Tetragonal BaAu5Zn from first principles

BaAu5Zn was built from SrAu5Zn (I-4m2; itself a constructed crystal) by replacing Sr by Ba.

How was it computed?
Structure relaxed by PBEsol in a DFT program. Relaxed separately: the hybrid HSE06, the hybrid HSE12s+SOC and the machine-learned potential PET-OMat-S.

Computing times, on virtual CPUs of a shared AMD EPYC server
Method | k-points | One run
PBEsol | 8×8×8 | 76 s on 1 CPU
r2SCAN | 8×8×8 | 1.7 min on 1 CPU
HSE06 | 7×7×7 | 65 s on 8 CPUs
HSE12s+SOC | 7×7×7 | 6 min on 16 CPUs
PET-OMat-S | n/a | under 1 s on 1 CPU
One run is the wall time to compute the 7-atom cell from scratch, at fixed geometry with those k-points, plus any analysis of its bands, orbitals and charges, which differs between methods.

In a related crystal, the density of states at E_F still moved on a denser k-mesh. HSE06 tends to make a metal's bands too wide and its moments too large, so a GGA is often nearer to measurement. HSE12s+SOC tends to make a metal's bands too wide and its moments too large, so a GGA is often nearer to measurement. HSE12s is a refit of the screened hybrid HSE06, with more exact exchange of half the range. The density of states is a broadened average over interpolated bands, and can be 20% or more from the value at the Fermi level itself.

Where are the atoms?
The crystal is tetragonal (I-4m2). Its primitive cell in fractional coordinates:
a, b, c = 5.751, 5.751, 5.751 Å; α, β, γ = 102.51°, 102.51°, 124.53°
Zn 0.25 0.75 0.5
Ba 0 0 0
Au 0.75 0.25 0.5
Au 0.3052 0.3052 0.6103
Au 0.6948 0.3052 0
Au 0.6948 0.6948 0.3897
Au 0.3052 0.6948 0

What does the calculation predict?
Formation energy (eV/atom): PBEsol gives −0.366, HSE06 gives −0.378, PET-OMat-S gives −0.390
Volume per atom (Å³): PBEsol gives 19.82, HSE06 gives 20.78, HSE12s+SOC gives 20.62, PET-OMat-S gives 21.13
Bulk modulus (GPa): PET-OMat-S gives 86
Density of states at E_F (states/eV per atom): PBEsol gives 0.41, HSE06 gives 0.34, HSE12s+SOC gives 0.37
Highest phonon at Γ (cm⁻¹): PBEsol gives 161, PET-OMat-S gives 147

It has no band gap in PBEsol. It has none in HSE06 or HSE12s+SOC either.

What is known of its stability?
At 0 K, PBEsol finds almost no stiffness against one strain.